Relaxed point defects in Ba2ZnO3 (C2/c)

Each is one defect in a periodic cell, named by the atoms that it adds and removes. Nearby atoms may have rearranged, and its site needn't be the most stable one. Unless it was free, the lattice is the bulk crystal's, which may come from another functional.

One interstitial O atom (Ba24O37Zn12, charge -2), relaxed in r2SCAN:
73
Lattice="-8.7738 -5.6872 -0.0266 -8.7738 5.6872 -0.0266 0.7608 0 -12.5618" pbc="T T T"
O -3.723 -1.163 -12.232
O -9.579 -1.102 -12.167
O -6.715 4.569 -12.182
Ba -9.507 4.462 -11.667
Ba -12.403 -1.202 -11.638
Ba -6.743 -1.145 -11.642
O -3.555 1.819 -11.057
O -8.996 1.924 -11.011
O -6.499 -3.745 -10.905
Ba -6.474 2.338 -10.705
Ba -9.606 -3.398 -10.642
Zn -3.671 -0.052 -10.6
Zn -15.384 0.009 -10.564
Ba -12.645 2.431 -10.646
Zn -9.711 -0.092 -10.402
O -11.056 -1.739 -9.537
O -2.347 -1.016 -9.452
O -14.017 -0.949 -9.52
O -5.277 -0.261 -9.505
O -8.196 -0.954 -9.407
O -11.121 0.856 -9.404
O -8.19 5.386 -9.41
Zn -12.633 0.048 -8.47
Zn -6.85 0.026 -8.368
Zn -1.031 -0.043 -8.3
Ba -3.832 2.353 -8.327
Ba -9.566 2.455 -8.306
Ba -7.036 -3.323 -8.203
O -6.957 1.957 -7.999
O -9.923 -3.86 -7.872
O -13.305 1.935 -7.919
Ba -9.869 -1.16 -7.322
Ba -3.969 -1.212 -7.26
Ba -6.732 4.551 -7.264
O -12.653 -1.078 -6.789
O -6.75 -1.103 -6.724
O -9.763 4.544 -6.686
O -9.951 1.147 -5.894
O -4.112 1.125 -5.856
O -7.09 -4.572 -5.825
Ba -12.799 1.207 -5.426
Ba -6.899 1.191 -5.387
Ba -9.834 -4.529 -5.348
O -9.598 -1.939 -4.616
O -3.723 -1.948 -4.612
O -6.603 3.748 -4.62
Ba -12.75 -2.324 -4.448
Ba -6.957 -2.325 -4.4
Ba -9.875 3.33 -4.405
Zn -15.697 -0.031 -4.262
Zn -9.859 -0.012 -4.284
Zn -4.001 -0.03 -4.266
O -5.679 -0.06 -3.214
O -11.514 0.005 -3.197
O -2.734 1.05 -3.169
O -14.436 1.072 -3.185
O -8.58 1.072 -3.189
O -8.561 5.622 -3.14
Zn -13.159 -0.024 -2.1
Zn -7.322 -0.034 -2.113
Zn -1.469 -0.038 -2.076
Ba -4.365 -2.37 -1.954
Ba -7.28 3.35 -1.957
Ba -10.265 -2.323 -1.939
O -13.417 -1.953 -1.777
O -7.634 -1.944 -1.736
O -10.518 3.731 -1.746
Ba -7.336 -4.5 -0.962
Ba -4.409 1.152 -1.012
Ba -10.222 1.179 -0.922
O -10.116 -4.572 -0.521
O -13.057 1.125 -0.481
O -7.157 1.109 -0.52

One interstitial O atom (Ba24O37Zn12), loosely relaxed in r2SCAN:
73
Lattice="-8.7738 -5.6872 -0.0266 -8.7738 5.6872 -0.0266 0.7608 0 -12.5618" pbc="T T T"
O -9.609 -1.11 -12.115
O -3.843 -1.133 -12.117
O -6.654 4.546 -12.108
Ba -12.41 -1.203 -11.63
Ba -6.599 -1.219 -11.614
Ba -9.47 4.528 -11.63
O -6.219 -3.756 -10.877
O -9.234 1.957 -10.879
O -3.529 1.965 -10.8
Ba -12.384 2.346 -10.664
Ba -6.573 2.313 -10.644
Ba -9.536 -3.285 -10.491
Zn -15.327 0.026 -10.535
Zn -9.484 0.035 -10.513
Zn -3.658 0.025 -10.511
O -8.217 -5.605 -9.436
O -14.069 -1.051 -9.424
O -8.228 -1.054 -9.4
O -2.356 -1.057 -9.432
O -5.299 -0.077 -9.397
O -11.127 -0.032 -9.43
Zn -12.773 0.02 -8.356
Zn -6.937 0.006 -8.321
Zn -1.093 0.011 -8.327
Ba -6.855 -3.348 -8.206
Ba -9.847 2.309 -8.221
Ba -4.061 2.329 -8.169
O -13.017 1.946 -7.978
O -7.208 1.929 -7.963
O -10.21 -3.772 -7.932
Ba -9.858 -1.202 -7.213
Ba -3.983 -1.17 -7.224
Ba -6.941 4.504 -7.244
O -9.713 4.543 -6.753
O -12.635 -1.117 -6.734
O -6.789 -1.138 -6.704
O -7.072 -4.573 -5.873
O -9.999 1.092 -5.861
O -4.154 1.114 -5.798
Ba -9.876 -4.52 -5.352
Ba -12.77 1.182 -5.367
Ba -6.93 1.162 -5.341
O -9.598 -1.966 -4.595
O -3.678 -1.937 -4.588
O -6.636 3.731 -4.627
Ba -6.964 -2.363 -4.356
Ba -12.787 -2.326 -4.38
Ba -9.842 3.306 -4.423
Zn -15.681 -0.036 -4.296
Zn -9.851 -0.046 -4.233
Zn -4.017 -0.034 -4.206
O -5.695 -0.081 -3.153
O -14.398 1.057 -3.219
O -8.583 1.062 -3.176
O -8.554 5.629 -3.206
O -11.484 -0.029 -3.145
O -2.748 1.036 -3.071
Zn -1.447 -0.103 -2.181
Zn -7.372 -0.07 -2.081
Zn -13.131 -0.018 -2.095
Ba -10.268 -2.368 -1.876
Ba -4.32 -2.31 -1.92
Ba -7.354 3.383 -1.94
O -7.616 -1.979 -1.693
O -13.493 -1.913 -1.721
O -10.474 3.738 -1.686
Ba -10.213 1.173 -0.95
Ba -4.608 1.184 -0.975
Ba -7.108 -4.511 -0.948
O -9.629 -4.654 -0.572
O -13.034 1.13 -0.479
O -7.316 1.09 -0.46
O -2.23 1.278 -0.057

One interstitial O atom (Ba24O37Zn12, charge -1, atomic moments summing to 0.9 μB), relaxed in r2SCAN:
73
Lattice="-8.7738 -5.6872 -0.0266 -8.7738 5.6872 -0.0266 0.7608 0 -12.5618" pbc="T T T"
O -3.775 -1.153 -12.19
O -9.567 -1.096 -12.178
O -6.706 4.567 -12.173
Ba -12.408 -1.192 -11.658
Ba -6.621 -1.168 -11.654
Ba -9.485 4.484 -11.664
O -3.428 1.848 -11.012
O -9.089 1.937 -10.964
O -6.363 -3.74 -10.921
Ba -9.535 -3.37 -10.664
Ba -6.506 2.335 -10.685
Ba -12.518 2.374 -10.676
Zn -15.354 0.021 -10.576
Zn -3.642 -0.029 -10.563
Zn -9.521 0.007 -10.524
O -11.108 -1.714 -9.486
O -14.059 -1.003 -9.495
O -5.27 -0.066 -9.466
O -11.133 0.484 -9.455
O -8.207 5.594 -9.453
O -2.353 -1.077 -9.446
O -8.187 -1.004 -9.447
Zn -12.761 0.033 -8.403
Zn -6.899 0.028 -8.37
Zn -1.061 -0.033 -8.328
Ba -3.929 2.331 -8.263
Ba -9.73 2.378 -8.269
Ba -6.979 -3.348 -8.226
O -13.174 1.953 -7.973
O -7.117 1.952 -7.99
O -10.038 -3.842 -7.909
Ba -9.85 -1.185 -7.29
Ba -3.995 -1.195 -7.253
Ba -6.855 4.518 -7.259
O -12.68 -1.09 -6.765
O -6.767 -1.113 -6.746
O -9.699 4.536 -6.725
O -9.987 1.133 -5.889
O -7.073 -4.57 -5.849
O -4.14 1.121 -5.85
Ba -9.846 -4.523 -5.366
Ba -12.79 1.201 -5.402
Ba -6.916 1.189 -5.375
O -9.582 -1.941 -4.626
O -3.714 -1.94 -4.622
O -6.629 3.744 -4.624
Ba -12.774 -2.326 -4.43
Ba -6.951 -2.331 -4.398
Ba -9.867 3.341 -4.402
Zn -15.697 -0.03 -4.274
Zn -9.859 -0.019 -4.279
Zn -4.003 -0.028 -4.251
O -11.506 -0.001 -3.192
O -5.671 -0.047 -3.195
O -14.43 1.067 -3.192
O -8.58 1.068 -3.19
O -2.73 1.057 -3.165
O -8.566 5.64 -3.159
Zn -13.154 -0.023 -2.105
Zn -7.316 -0.028 -2.105
Zn -1.462 -0.03 -2.077
Ba -4.368 -2.351 -1.954
Ba -10.239 -2.326 -1.951
Ba -7.28 3.355 -1.958
O -13.426 -1.945 -1.758
O -7.607 -1.942 -1.73
O -10.52 3.743 -1.733
Ba -7.316 -4.501 -0.981
Ba -10.222 1.191 -0.974
Ba -4.389 1.166 -0.99
O -10.092 -4.571 -0.506
O -13.025 1.127 -0.493
O -7.165 1.118 -0.502
